Relaxed structures: I4/mcm W5Si3(110) on I-42d SiO2(110)

3 cells of W5Si3(110) on 4 of SiO2(110), with [1-1-3] along [1-11]; the film is strained by +1.8% and −1.2% in the plane and −0.2% along its normal. The learned potential PET-MAD placed the film on the substrate, for up to three pairs of terminations. DFT then relaxed up to 6 Å on each side of the interface, with the rest of the substrate held and the rest of the film rigid, and the same atoms of each slab alone.

The interface (88 O, 80 Si and 60 W atoms), relaxed in r2SCAN+rVV10:
228
Lattice="10.0499 0 0 -0.5495 10.0349 0 0 0 46.08" pbc="T T F"
O 0.726 2.079 6.969
O 5.751 2.079 6.969
O 0.452 7.096 6.969
O 5.476 7.096 6.969
Si 1.906 2.477 7.825
Si 6.931 2.477 7.825
Si 1.631 7.495 7.825
Si 6.656 7.495 7.825
O 2.495 3.944 8.104
O 7.52 3.944 8.104
O 2.22 8.961 8.104
O 7.245 8.961 8.104
O 2.734 1.488 8.791
O 7.759 1.488 8.791
O 2.459 6.505 8.791
O 7.484 6.505 8.791
Si 2.254 4.988 9.314
Si 7.279 4.988 9.314
Si 1.98 10.005 9.314
Si 7.005 10.005 9.314
O 0.75 4.742 9.846
O 5.775 4.742 9.846
O 0.476 9.76 9.846
O 5.501 9.76 9.846
O 3.265 4.736 10.541
O 8.29 4.736 10.541
O 2.99 9.754 10.541
O 8.015 9.754 10.541
Si 0.012 0 11.068
Si 5.037 0 11.068
Si -0.263 5.017 11.068
Si 4.762 5.017 11.068
O 0.188 1.528 11.555
O 5.213 1.528 11.555
O -0.087 6.546 11.555
O 4.938 6.546 11.555
O 0.05 4.034 12.307
O 5.075 4.034 12.307
O -0.225 9.051 12.307
O 4.8 9.051 12.307
Si -0.137 2.509 12.797
Si 4.888 2.509 12.797
Si -0.412 7.526 12.797
Si 4.613 7.526 12.797
O 3.375 2.238 13.288
O 8.4 2.238 13.288
O 3.1 7.255 13.288
O 8.125 7.255 13.288
O 0.863 2.238 14.034
O 5.888 2.238 14.034
O 0.588 7.255 14.034
O 5.613 7.255 14.034
Si 2.375 2.509 14.525
Si 7.4 2.509 14.525
Si 2.1 7.526 14.525
Si 7.125 7.526 14.525
O 2.563 4.034 15.016
O 7.588 4.034 15.016
O 2.288 9.051 15.016
O 7.313 9.051 15.016
O 2.7 1.525 15.761
O 7.725 1.525 15.761
O 2.425 6.543 15.761
O 7.45 6.543 15.761
Si 2.513 0 16.252
Si 7.537 0 16.252
Si 2.238 5.017 16.252
Si 7.263 5.017 16.252
O 0.725 4.747 16.743
O 5.75 4.747 16.743
O 0.45 9.764 16.743
O 5.475 9.764 16.743
O 3.238 4.747 17.489
O 8.263 4.747 17.489
O 2.963 9.764 17.489
O 7.988 9.764 17.489
Si 0 0 17.98
Si 5.025 0 17.98
Si -0.275 5.017 17.98
Si 4.75 5.017 17.98
O 0.188 1.525 18.47
O 5.213 1.525 18.47
O -0.087 6.543 18.47
O 4.938 6.543 18.47
O 0.05 4.034 19.216
O 5.075 4.034 19.216
O -0.225 9.051 19.216
O 4.8 9.051 19.216
Si -0.137 2.509 19.707
Si 4.888 2.509 19.707
Si -0.412 7.526 19.707
Si 4.613 7.526 19.707
O 3.084 7.141 20.066
O 3.374 2.326 20.227
O 8.397 2.355 20.25
O 8.12 7.243 20.183
O 0.86 2.176 20.931
O 5.895 2.207 20.942
O 0.589 7.332 20.942
O 5.598 7.234 20.952
Si 2.105 6.97 21.332
Si 7.119 7.533 21.412
Si 2.379 2.016 21.461
Si 7.38 2.529 21.491
O 2.055 5.442 21.847
O 7.261 9.083 21.833
O 2.688 0.506 21.926
O 7.412 4.028 22.102
O 2.704 7.984 22.434
O 7.808 1.52 22.683
O 2.562 3.055 22.696
O 7.501 6.59 22.673
Si 2.197 9.384 23.049
Si 1.913 4.468 23.129
Si 7.054 10.019 23.128
Si 7.085 5.131 23.224
O 5.486 5.163 23.55
O 0.664 9.029 23.489
O 0.407 4.308 23.709
O 5.629 9.795 23.794
O 8.21 9.585 24.216
O 2.813 5.21 24.297
O 3.109 9.855 24.281
O 0.819 1.319 24.621
O 7.985 4.806 24.586
Si 4.362 5.767 24.567
Si -0.246 9.796 24.566
O 4.314 7.379 24.664
O 5.049 1.947 24.757
Si 5.108 0.281 24.924
Si 9.644 4.586 25.135
O 0.114 6.128 25.525
W 5.382 2.533 26.531
Si 1.213 8.589 26.549
W 0.789 1.312 26.561
Si 8.026 1.832 26.587
W 1.911 5.909 26.606
W 3.87 7.839 26.552
W 7.216 4.447 26.678
Si 4.618 5.1 26.712
W 8.421 9.312 26.683
W 6.294 0.081 27.4
W 9.761 3.532 27.436
W 9.461 6.938 27.397
W 3.232 0.29 27.595
W 2.91 3.398 27.6
W 6.296 6.98 27.571
Si 1.141 5.186 28.844
W 8.966 1.002 28.933
Si 4.751 1.87 28.909
Si 8.023 5.246 28.855
W 3.712 6.058 28.947
W 1.912 7.686 28.934
Si 7.743 8.518 28.925
Si 4.398 8.566 28.926
W 0.182 9.395 28.872
Si 1.377 1.9 28.962
W 7.228 2.7 28.95
W 5.484 4.392 29.005
W 6.434 0.108 30.235
W 3.256 0.285 30.245
W 2.902 3.479 30.249
W 9.408 6.791 30.234
W 6.239 6.962 30.24
W 9.753 3.627 30.27
Si 8.103 1.856 31.206
Si 4.543 5.237 31.228
Si 1.018 8.559 31.186
W 0.782 1.187 31.302
W 5.369 2.518 31.299
W 7.288 4.551 31.278
W 1.833 5.869 31.257
W 3.75 7.894 31.296
W 8.361 9.215 31.288
Si 4.843 0.19 32.289
Si 3.076 1.862 32.288
Si 1.309 3.535 32.289
Si 9.593 5.207 32.288
Si 7.826 6.88 32.289
Si 6.06 8.552 32.288
W 7.145 0.852 33.292
W 9.057 2.871 33.291
W 3.612 4.197 33.292
W 5.524 6.216 33.291
W 0.079 7.542 33.292
W 1.991 9.561 33.291
Si 9.869 0.191 33.395
Si 6.335 3.536 33.395
Si 2.802 6.881 33.395
W 4.665 1.768 34.322
W 1.491 1.953 34.323
W 1.132 5.113 34.322
W 8.008 5.298 34.323
W 7.648 8.458 34.322
W 4.475 8.643 34.323
W 8.985 1.027 35.633
W 7.22 2.698 35.634
W 5.452 4.372 35.633
W 3.687 6.043 35.634
W 1.919 7.717 35.633
W 0.154 9.388 35.634
Si 3.197 0.216 35.682
Si 6.496 0.159 35.683
Si 2.963 3.503 35.683
Si 9.714 3.561 35.682
Si 9.479 6.849 35.683
Si 6.181 6.906 35.682
W 4.707 1.811 37.062
W 1.453 1.913 37.063
W 1.173 5.156 37.062
W 7.97 5.258 37.063
W 7.69 8.501 37.062
W 4.436 8.603 37.063
Si 9.87 0.192 38.014
W 7.162 0.865 38.005
W 9.055 2.86 38.006
Si 6.337 3.537 38.014
W 3.629 4.21 38.005
W 5.521 6.205 38.006
Si 2.804 6.882 38.014
W 0.095 7.555 38.005
W 1.988 9.55 38.006
Si 4.848 0.195 39.109
Si 3.079 1.863 39.106
Si 1.314 3.54 39.109
Si 9.596 5.208 39.106
Si 7.831 6.885 39.109
Si 6.063 8.553 39.106

The strained slab of I4/mcm W5Si3(110) alone (36 Si and 60 W atoms), relaxed in r2SCAN+rVV10:
96
Lattice="10.0499 0 0 -0.5495 10.0349 0 0 0 25.92" pbc="T T F"
Si 8.083 1.854 6.623
Si 4.55 5.199 6.623
Si 1.017 8.543 6.623
W 0.705 1.138 6.889
W 5.411 2.569 6.889
W 7.223 4.483 6.889
W 1.877 5.914 6.889
W 3.689 7.828 6.889
W 8.394 9.258 6.889
W 6.409 0.086 7.684
W 3.24 0.277 7.684
W 2.876 3.431 7.684
W 9.757 3.622 7.684
W 9.393 6.775 7.684
W 6.224 6.967 7.684
W 8.963 1.021 9.084
Si 4.699 1.818 9.095
Si 1.417 1.889 9.095
W 7.203 2.687 9.084
W 5.43 4.366 9.084
Si 1.166 5.163 9.095
Si 7.934 5.234 9.095
W 3.67 6.032 9.084
W 1.896 7.711 9.084
Si 7.683 8.508 9.095
Si 4.4 8.579 9.095
W 0.137 9.376 9.084
W 6.424 0.102 10.4
W 3.224 0.26 10.399
W 2.891 3.447 10.399
W 9.741 3.605 10.399
W 9.408 6.792 10.4
W 6.208 6.95 10.399
W 0.757 1.192 11.446
Si 8.083 1.853 11.368
W 5.359 2.515 11.446
W 7.274 4.537 11.446
Si 4.549 5.198 11.368
W 1.826 5.86 11.446
W 3.741 7.882 11.446
Si 1.016 8.543 11.368
W 8.343 9.205 11.446
Si 4.824 0.181 12.452
Si 3.058 1.854 12.451
Si 1.291 3.526 12.452
Si 9.575 5.199 12.451
Si 7.808 6.871 12.452
Si 6.041 8.544 12.451
W 7.126 0.844 13.455
W 9.039 2.862 13.454
W 3.593 4.189 13.455
W 5.506 6.207 13.454
W 0.06 7.534 13.455
W 1.972 9.552 13.454
Si 9.85 0.182 13.558
Si 6.317 3.527 13.558
Si 2.784 6.872 13.558
W 4.646 1.76 14.485
W 1.473 1.945 14.486
W 1.113 5.104 14.485
W 7.989 5.29 14.486
W 7.63 8.449 14.485
W 4.456 8.634 14.486
Si 6.477 0.15 15.846
Si 3.179 0.208 15.845
W 8.967 1.018 15.796
W 7.202 2.69 15.797
Si 2.944 3.495 15.846
Si 9.695 3.553 15.845
W 5.433 4.363 15.796
W 3.668 6.035 15.797
Si 9.461 6.84 15.846
Si 6.162 6.898 15.845
W 1.9 7.708 15.796
W 0.135 9.38 15.797
W 4.688 1.802 17.225
W 1.434 1.904 17.226
W 1.155 5.147 17.225
W 7.951 5.249 17.226
W 7.672 8.492 17.225
W 4.418 8.594 17.226
Si 9.851 0.183 18.177
W 7.143 0.856 18.168
W 9.036 2.852 18.169
Si 6.318 3.528 18.177
W 3.61 4.201 18.168
W 5.503 6.197 18.169
Si 2.785 6.873 18.177
W 0.077 7.546 18.168
W 1.97 9.541 18.169
Si 4.829 0.186 19.272
Si 3.061 1.855 19.269
Si 1.296 3.531 19.272
Si 9.577 5.199 19.269
Si 7.813 6.876 19.272
Si 6.044 8.544 19.269

The interface (88 O, 80 Si and 60 W atoms), relaxed in r2SCAN+rVV10:
228
Lattice="10.0499 0 0 -0.5495 10.0349 0 0 0 46.08" pbc="T T F"
O 0.726 2.079 6.552
O 5.751 2.079 6.552
O 0.452 7.096 6.552
O 5.476 7.096 6.552
Si 1.906 2.477 7.407
Si 6.931 2.477 7.407
Si 1.631 7.495 7.407
Si 6.656 7.495 7.407
O 2.495 3.944 7.686
O 7.52 3.944 7.686
O 2.22 8.961 7.686
O 7.245 8.961 7.686
O 2.734 1.488 8.374
O 7.759 1.488 8.374
O 2.459 6.505 8.374
O 7.484 6.505 8.374
Si 2.254 4.988 8.897
Si 7.279 4.988 8.897
Si 1.98 10.005 8.897
Si 7.005 10.005 8.897
O 0.75 4.742 9.428
O 5.775 4.742 9.428
O 0.476 9.76 9.428
O 5.501 9.76 9.428
O 3.265 4.736 10.124
O 8.29 4.736 10.124
O 2.99 9.754 10.124
O 8.015 9.754 10.124
Si 0.012 0 10.65
Si 5.037 0 10.65
Si -0.263 5.017 10.65
Si 4.762 5.017 10.65
O 0.188 1.528 11.138
O 5.213 1.528 11.138
O -0.087 6.546 11.138
O 4.938 6.546 11.138
O 0.05 4.034 11.889
O 5.075 4.034 11.889
O -0.225 9.051 11.889
O 4.8 9.051 11.889
Si -0.137 2.509 12.38
Si 4.888 2.509 12.38
Si -0.412 7.526 12.38
Si 4.613 7.526 12.38
O 3.375 2.238 12.871
O 8.4 2.238 12.871
O 3.1 7.255 12.871
O 8.125 7.255 12.871
O 0.863 2.238 13.617
O 5.888 2.238 13.617
O 0.588 7.255 13.617
O 5.613 7.255 13.617
Si 2.375 2.509 14.107
Si 7.4 2.509 14.107
Si 2.1 7.526 14.107
Si 7.125 7.526 14.107
O 2.563 4.034 14.598
O 7.588 4.034 14.598
O 2.288 9.051 14.598
O 7.313 9.051 14.598
O 2.7 1.525 15.344
O 7.725 1.525 15.344
O 2.425 6.543 15.344
O 7.45 6.543 15.344
Si 2.513 0 15.835
Si 7.537 0 15.835
Si 2.238 5.017 15.835
Si 7.263 5.017 15.835
O 0.725 4.747 16.326
O 5.75 4.747 16.326
O 0.45 9.764 16.326
O 5.475 9.764 16.326
O 3.238 4.747 17.071
O 8.263 4.747 17.071
O 2.963 9.764 17.071
O 7.988 9.764 17.071
Si 0 0 17.562
Si 5.025 0 17.562
Si -0.275 5.017 17.562
Si 4.75 5.017 17.562
O 0.188 1.525 18.053
O 5.213 1.525 18.053
O -0.087 6.543 18.053
O 4.938 6.543 18.053
O 0.05 4.034 18.799
O 5.075 4.034 18.799
O -0.225 9.051 18.799
O 4.8 9.051 18.799
Si -0.137 2.509 19.29
Si 4.888 2.509 19.29
Si -0.412 7.526 19.29
Si 4.613 7.526 19.29
O 8.389 2.169 19.715
O 3.072 7.382 19.732
O 3.372 2.228 19.755
O 8.14 7.306 19.877
O 0.825 2.164 20.512
O 5.913 2.321 20.545
O 5.596 7.099 20.504
O 0.607 7.304 20.532
Si 2.318 2.577 20.925
Si 7.467 2.451 21.007
Si 2.113 7.646 21.001
Si 7.074 7.4 21.1
O 2.314 4.168 21.197
O 7.913 3.921 21.526
O 2.268 9.161 21.554
O 6.95 8.895 21.696
O 7.748 1.408 22.209
O 2.654 1.697 22.223
O 2.574 6.639 22.172
O 7.509 6.376 22.285
Si 2.741 5.071 22.463
Si 2.471 0.176 22.741
O 4.3 4.697 22.73
Si 7.905 4.893 22.824
Si 6.864 10.001 22.864
O 0.402 9.923 23.211
O 5.986 0.068 23.613
O 9.27 4.841 23.684
O 6.725 4.315 23.783
O 1.841 4.717 23.752
Si 5.161 4.002 23.896
O 3.471 0.081 24.005
O 4.838 2.435 24.002
O 7.958 9.564 23.973
Si 4.843 0.846 24.518
Si 9.464 9.841 24.502
Si 0.532 5.191 24.657
O 0.504 6.85 24.675
O 9.957 1.29 25.193
O 4.726 4.883 25.24
Si 0.26 8.024 25.841
Si 7.054 1.532 26.22
Si 3.391 4.891 26.268
W 9.424 2.032 26.875
Si 5.015 8.259 26.999
W 4.833 0.918 27.126
Si 2.166 1.558 27.076
W 1.136 4.237 27.102
Si 8.538 4.874 27.057
W 5.855 5.541 27.158
W 7.705 7.448 27.244
W 2.331 8.998 27.198
W 3.29 6.598 28.032
W 6.855 3.177 28.081
W 3.752 3.273 28.129
W 0.16 6.672 28.064
W -0.193 9.892 28.138
W 6.798 9.881 28.061
Si 8.735 1.577 29.393
W 1.174 2.393 29.432
W 9.446 4.074 29.433
Si 1.875 4.934 29.419
W 5.888 7.391 29.43
W 4.172 9.101 29.434
W 2.908 0.71 29.476
Si 5.393 1.578 29.47
Si 5.2 4.885 29.452
W 7.688 5.734 29.482
Si 1.657 8.217 29.461
Si 8.412 8.243 29.469
W 6.896 3.134 30.779
W 3.702 3.319 30.802
W 3.352 6.501 30.774
W 0.176 6.64 30.774
W -0.174 9.837 30.765
W 6.725 10.014 30.762
Si 2.026 1.567 31.728
Si 8.573 4.876 31.732
Si 5.03 8.252 31.713
W 4.762 0.886 31.821
W 9.368 2.217 31.82
W 1.229 4.231 31.821
W 5.835 5.561 31.82
W 7.745 7.576 31.821
W 2.302 8.906 31.82
Si 7.064 1.552 32.821
Si 5.297 3.224 32.822
Si 3.531 4.897 32.821
Si 1.764 6.569 32.822
Si -0.002 8.242 32.821
Si 8.281 9.914 32.822
W 1.083 0.542 33.825
W 2.995 2.56 33.823
W 7.599 3.887 33.825
W 9.512 5.905 33.823
W 4.066 7.232 33.825
W 5.979 9.25 33.823
Si 0.273 3.225 33.928
Si 6.79 6.57 33.928
Si 3.257 9.915 33.928
W 8.653 1.459 34.857
W 5.479 1.642 34.857
W 5.12 4.804 34.857
W 1.946 4.987 34.857
W 1.587 8.149 34.857
W 8.463 8.332 34.857
W 2.932 0.719 36.173
W 1.148 2.384 36.173
Si 3.667 3.239 36.197
Si 6.935 3.206 36.199
W 9.449 4.063 36.173
W 7.665 5.729 36.173
Si 0.134 6.584 36.197
Si 3.402 6.551 36.199
W 5.916 7.408 36.173
W 4.132 9.074 36.173
Si -0.131 9.896 36.199
Si 6.65 9.929 36.197
W 8.616 1.541 37.593
W 5.517 1.56 37.592
W 1.984 4.905 37.592
W 5.083 4.886 37.593
W 1.55 8.231 37.593
W 8.501 8.25 37.592
W 1.06 0.569 38.486
W 3.036 2.534 38.486
W 7.577 3.914 38.486
W 9.553 5.879 38.486
W 4.044 7.259 38.486
W 6.02 9.224 38.486
Si 0.277 3.222 38.591
Si 6.793 6.567 38.591
Si 3.26 9.912 38.591
Si 5.304 3.225 39.529
Si 1.771 6.57 39.529
Si 8.288 9.915 39.529

The strained slab of I4/mcm W5Si3(110) alone (36 Si and 60 W atoms), relaxed in r2SCAN+rVV10:
96
Lattice="10.0499 0 0 -0.5495 10.0349 0 0 0 26.88" pbc="T T F"
Si 7.09 1.544 6.763
Si 3.557 4.889 6.763
Si 0.024 8.234 6.763
Si 2.065 1.544 7.626
Si 8.582 4.889 7.626
Si 5.049 8.234 7.626
W 4.827 0.858 7.81
W 9.354 2.23 7.811
W 1.294 4.203 7.81
W 5.821 5.575 7.811
W 7.811 7.548 7.81
W 2.288 8.92 7.811
W 3.826 3.241 8.671
W 6.821 3.192 8.671
W 3.288 6.537 8.671
W 0.292 6.586 8.671
W -0.245 9.882 8.671
W 6.809 9.931 8.671
W 2.926 0.702 10.054
Si 8.737 1.536 10.082
Si 5.442 1.552 10.082
W 1.204 2.386 10.054
W 9.443 4.046 10.054
Si 1.909 4.897 10.082
Si 5.204 4.881 10.082
W 7.721 5.731 10.054
W 5.91 7.392 10.054
Si 1.671 8.226 10.082
Si 8.426 8.242 10.082
W 4.187 9.076 10.054
W 6.915 3.137 11.387
W 3.731 3.296 11.387
W 3.382 6.482 11.387
W 0.198 6.641 11.387
W -0.151 9.827 11.387
W 6.715 9.986 11.387
Si 2.065 1.544 12.339
Si 8.581 4.889 12.339
Si 5.048 8.234 12.339
W 4.787 0.879 12.437
W 9.393 2.209 12.436
W 1.254 4.224 12.437
W 5.86 5.554 12.436
W 7.771 7.569 12.437
W 2.327 8.899 12.436
Si 7.089 1.544 13.437
Si 5.322 3.217 13.438
Si 3.556 4.889 13.437
Si 1.789 6.562 13.438
Si 0.023 8.234 13.437
Si 8.306 9.907 13.438
W 1.108 0.534 14.441
W 3.02 2.553 14.439
W 7.625 3.879 14.441
W 9.537 5.898 14.439
W 4.091 7.224 14.441
W 6.004 9.243 14.439
Si 0.298 3.218 14.544
Si 6.815 6.563 14.544
Si 3.282 9.908 14.544
W 8.678 1.452 15.473
W 5.505 1.634 15.473
W 5.145 4.797 15.473
W 1.971 4.979 15.473
W 1.612 8.142 15.473
W 8.488 8.324 15.473
W 2.958 0.711 16.789
W 1.173 2.376 16.789
Si 3.692 3.232 16.813
Si 6.96 3.198 16.815
W 9.474 4.056 16.789
W 7.69 5.721 16.789
Si 3.427 6.543 16.815
Si 0.159 6.577 16.813
W 5.941 7.401 16.789
W 4.157 9.066 16.789
Si -0.106 9.888 16.815
Si 6.676 9.922 16.813
W 8.641 1.534 18.209
W 5.542 1.553 18.208
W 2.009 4.897 18.208
W 5.108 4.878 18.209
W 1.575 8.223 18.209
W 8.526 8.242 18.208
W 1.085 0.561 19.102
W 3.061 2.527 19.103
W 7.602 3.906 19.102
W 9.578 5.872 19.103
W 4.069 7.251 19.102
W 6.045 9.217 19.103
Si 0.302 3.215 19.207
Si 6.819 6.56 19.207
Si 3.286 9.905 19.207
Si 5.33 3.217 20.145
Si 1.797 6.562 20.145
Si 8.313 9.907 20.145

The interface (88 O, 80 Si and 60 W atoms), relaxed in r2SCAN+rVV10:
228
Lattice="10.0499 0 0 -0.5495 10.0349 0 0 0 46.08" pbc="T T F"
O 0.726 2.079 6.898
O 5.751 2.079 6.898
O 0.452 7.096 6.898
O 5.476 7.096 6.898
Si 1.906 2.477 7.753
Si 6.931 2.477 7.753
Si 1.631 7.495 7.753
Si 6.656 7.495 7.753
O 2.495 3.944 8.032
O 7.52 3.944 8.032
O 2.22 8.961 8.032
O 7.245 8.961 8.032
O 2.734 1.488 8.72
O 7.759 1.488 8.72
O 2.459 6.505 8.72
O 7.484 6.505 8.72
Si 2.254 4.988 9.243
Si 7.279 4.988 9.243
Si 1.98 10.005 9.243
Si 7.005 10.005 9.243
O 0.75 4.742 9.774
O 5.775 4.742 9.774
O 0.476 9.76 9.774
O 5.501 9.76 9.774
O 3.265 4.736 10.47
O 8.29 4.736 10.47
O 2.99 9.754 10.47
O 8.015 9.754 10.47
Si 0.012 0 10.996
Si 5.037 0 10.996
Si -0.263 5.017 10.996
Si 4.762 5.017 10.996
O 0.188 1.528 11.484
O 5.213 1.528 11.484
O -0.087 6.546 11.484
O 4.938 6.546 11.484
O 0.05 4.034 12.235
O 5.075 4.034 12.235
O -0.225 9.051 12.235
O 4.8 9.051 12.235
Si -0.137 2.509 12.726
Si 4.888 2.509 12.726
Si -0.412 7.526 12.726
Si 4.613 7.526 12.726
O 3.375 2.238 13.217
O 8.4 2.238 13.217
O 3.1 7.255 13.217
O 8.125 7.255 13.217
O 0.863 2.238 13.962
O 5.888 2.238 13.962
O 0.588 7.255 13.962
O 5.613 7.255 13.962
Si 2.375 2.509 14.453
Si 7.4 2.509 14.453
Si 2.1 7.526 14.453
Si 7.125 7.526 14.453
O 2.563 4.034 14.944
O 7.588 4.034 14.944
O 2.288 9.051 14.944
O 7.313 9.051 14.944
O 2.7 1.525 15.69
O 7.725 1.525 15.69
O 2.425 6.543 15.69
O 7.45 6.543 15.69
Si 2.513 0 16.181
Si 7.537 0 16.181
Si 2.238 5.017 16.181
Si 7.263 5.017 16.181
O 0.725 4.747 16.672
O 5.75 4.747 16.672
O 0.45 9.764 16.672
O 5.475 9.764 16.672
O 3.238 4.747 17.417
O 8.263 4.747 17.417
O 2.963 9.764 17.417
O 7.988 9.764 17.417
Si 0 0 17.908
Si 5.025 0 17.908
Si -0.275 5.017 17.908
Si 4.75 5.017 17.908
O 0.188 1.525 18.399
O 5.213 1.525 18.399
O -0.087 6.543 18.399
O 4.938 6.543 18.399
O 0.05 4.034 19.145
O 5.075 4.034 19.145
O -0.225 9.051 19.145
O 4.8 9.051 19.145
Si -0.137 2.509 19.635
Si 4.888 2.509 19.635
Si -0.412 7.526 19.635
Si 4.613 7.526 19.635
O 3.09 7.205 20.042
O 8.357 2.47 20.085
O 8.111 7.343 20.127
O 3.394 2.172 20.191
O 5.891 2.112 20.837
O 0.575 7.119 20.849
O 0.841 2.202 20.871
O 5.62 7.361 20.904
Si 7.335 2.627 21.326
Si 2.098 7.416 21.291
Si 2.354 2.35 21.422
Si 7.149 7.623 21.393
O 2.172 8.948 21.75
O 7.011 4.123 21.872
O 2.623 3.838 21.988
O 7.432 9.116 21.965
O 7.989 1.724 22.487
O 2.595 6.447 22.483
O 2.482 1.291 22.637
O 7.507 6.581 22.575
Si 7.801 0.241 23.085
Si 2.354 4.974 23.086
Si 7.114 5.124 23.136
Si 1.919 9.773 23.112
O 6.226 0.198 23.488
O 0.777 4.915 23.47
O 0.588 9.213 23.852
O 8.293 4.452 24.04
O 5.794 5.372 24.053
O 3.208 9.484 24.06
O 8.824 0.107 24.327
O 3.346 4.736 24.343
Si 5.016 0.34 24.523
Si 9.665 5.132 24.554
O 4.398 1.835 24.881
O 9.209 6.674 24.927
Si -0.35 9.786 25.107
Si 4.623 5.328 25.192
O 1.157 1.048 25.526
O 3.916 6.67 25.919
Si 4.079 1.839 26.534
Si 8.802 6.771 26.543
Si 6.931 8.278 26.59
Si 5.228 9.964 26.622
Si 2.321 3.405 26.709
Si 0.475 4.819 26.658
Si 5.608 4.712 27.316
W 1.561 0.951 27.457
Si 8.915 1.657 27.618
W 2.773 5.77 27.63
W 4.619 7.641 27.624
Si 1.862 8.373 27.605
W 9.241 9.013 27.586
W 8.182 4.26 27.735
W 6.348 2.251 27.77
W 4.036 0.068 28.482
W 7.033 6.619 28.543
W 0.631 3.255 28.617
W 0.322 6.553 28.557
W 6.806 9.863 28.623
W 3.857 3.293 28.694
Si 2.316 1.598 29.946
W 4.602 5.794 29.883
W 9.872 0.76 29.976
Si 5.605 1.539 30.007
W 8.116 2.436 30.025
W 6.349 4.125 29.983
Si 2.076 4.946 29.983
Si 8.865 4.977 29.989
W 2.827 7.488 29.967
Si 8.608 8.249 29.953
Si 5.287 8.348 29.988
W 1.04 9.126 29.977
W 4.134 0.029 31.324
W 3.782 3.19 31.336
W 0.613 3.368 31.344
W 0.254 6.527 31.316
W 7.13 6.714 31.312
W 6.774 9.875 31.342
Si 8.994 1.605 32.252
Si 5.461 4.949 32.252
Si 1.928 8.294 32.252
W 1.663 0.943 32.357
W 6.273 2.27 32.355
W 8.18 4.288 32.357
W 2.74 5.615 32.355
W 4.647 7.633 32.357
W 9.257 8.96 32.355
Si 3.969 1.605 33.357
Si 2.202 3.278 33.356
Si 0.436 4.95 33.357
Si 8.719 6.623 33.356
Si 6.952 8.295 33.357
Si 5.186 9.968 33.356
W 8.037 0.596 34.358
W -0.1 2.617 34.356
Si 7.228 3.279 34.438
W 4.504 3.941 34.358
W 6.417 5.962 34.356
Si 3.695 6.624 34.438
W 0.971 7.286 34.358
W 2.884 9.307 34.356
Si 0.162 9.969 34.438
W 5.565 1.528 35.399
W 2.37 1.691 35.401
W 2.032 4.872 35.399
W 8.887 5.036 35.401
W 8.549 8.217 35.399
W 5.353 8.381 35.401
W 9.88 0.766 36.71
W 8.104 2.448 36.712
Si 3.825 3.233 36.721
Si 0.575 3.333 36.72
W 6.347 4.111 36.71
W 4.571 5.793 36.712
Si 0.292 6.578 36.721
Si 7.092 6.678 36.72
W 2.814 7.456 36.71
W 1.038 9.138 36.712
Si 6.809 9.922 36.721
Si 3.559 10.023 36.72
W 2.309 1.628 38.084
W 5.626 1.591 38.083
W 2.092 4.936 38.083
W 8.826 4.973 38.084
W 5.293 8.318 38.084
W 8.609 8.281 38.083
W 8.122 0.689 38.919
W 9.861 2.531 38.916
W 4.588 4.034 38.919
W 6.328 5.876 38.916
W 1.055 7.379 38.919
W 2.795 9.221 38.916
Si 7.227 3.28 39.163
Si 3.694 6.625 39.163
Si 0.16 9.97 39.163

The strained slab of I4/mcm W5Si3(110) alone (36 Si and 60 W atoms), relaxed in r2SCAN+rVV10:
96
Lattice="10.0499 0 0 -0.5495 10.0349 0 0 0 25.92" pbc="T T F"
Si 3.902 1.59 6.699
Si 2.135 3.263 6.699
Si 0.369 4.935 6.699
Si 8.652 6.608 6.699
Si 6.885 8.28 6.699
Si 5.119 9.953 6.699
Si 8.927 1.59 7.661
Si 5.394 4.935 7.661
Si 1.86 8.28 7.661
W 1.589 0.917 7.778
W 6.214 2.263 7.778
W 8.106 4.262 7.778
W 2.681 5.608 7.778
W 4.573 7.607 7.778
W 9.197 8.953 7.778
W 3.757 3.206 8.728
W 0.513 3.319 8.728
W 0.224 6.551 8.729
W 7.03 6.664 8.728
W 6.74 9.896 8.729
W 3.497 10.009 8.728
W 9.803 0.76 10.087
Si 2.243 1.607 10.088
Si 5.56 1.572 10.088
W 8.05 2.419 10.087
W 6.27 4.105 10.087
Si 2.027 4.917 10.088
Si 8.76 4.952 10.088
W 4.517 5.764 10.087
W 2.736 7.45 10.087
Si 5.226 8.297 10.088
Si 8.544 8.262 10.088
W 0.984 9.109 10.087
W 4.087 0.017 11.427
W 3.716 3.162 11.427
W 0.554 3.362 11.427
W 0.182 6.507 11.427
W 7.07 6.707 11.427
W 6.699 9.852 11.427
Si 8.927 1.588 12.362
Si 5.394 4.933 12.362
Si 1.861 8.278 12.362
W 1.596 0.927 12.466
W 6.206 2.254 12.465
W 8.113 4.272 12.466
W 2.673 5.599 12.465
W 4.58 7.617 12.466
W 9.189 8.944 12.465
Si 3.901 1.589 13.467
Si 2.135 3.262 13.466
Si 0.368 4.934 13.467
Si 8.652 6.607 13.466
Si 6.885 8.279 13.467
Si 5.119 9.952 13.466
W 7.97 0.58 14.468
W 9.883 2.6 14.466
Si 7.161 3.263 14.548
W 4.437 3.925 14.468
W 6.349 5.946 14.466
Si 3.628 6.608 14.548
W 0.903 7.269 14.468
W 2.816 9.29 14.466
Si 0.095 9.953 14.548
W 5.498 1.511 15.509
W 2.303 1.675 15.511
W 1.965 4.856 15.509
W 8.819 5.02 15.511
W 8.482 8.201 15.509
W 5.286 8.365 15.511
W 9.813 0.749 16.82
W 8.037 2.432 16.821
Si 3.758 3.216 16.831
Si 0.508 3.317 16.829
W 6.28 4.094 16.82
W 4.504 5.777 16.821
Si 0.225 6.561 16.831
Si 7.025 6.662 16.829
W 2.747 7.439 16.82
W 0.971 9.122 16.821
Si 6.742 9.906 16.831
Si 3.492 10.007 16.829
W 2.242 1.612 18.194
W 5.558 1.575 18.193
W 2.025 4.92 18.193
W 8.759 4.957 18.194
W 5.225 8.302 18.194
W 8.542 8.264 18.193
W 8.054 0.673 19.029
W 9.794 2.515 19.026
W 4.521 4.018 19.029
W 6.261 5.86 19.026
W 0.988 7.363 19.029
W 2.728 9.205 19.026
Si 7.16 3.264 19.273
Si 3.626 6.609 19.273
Si 0.093 9.954 19.273
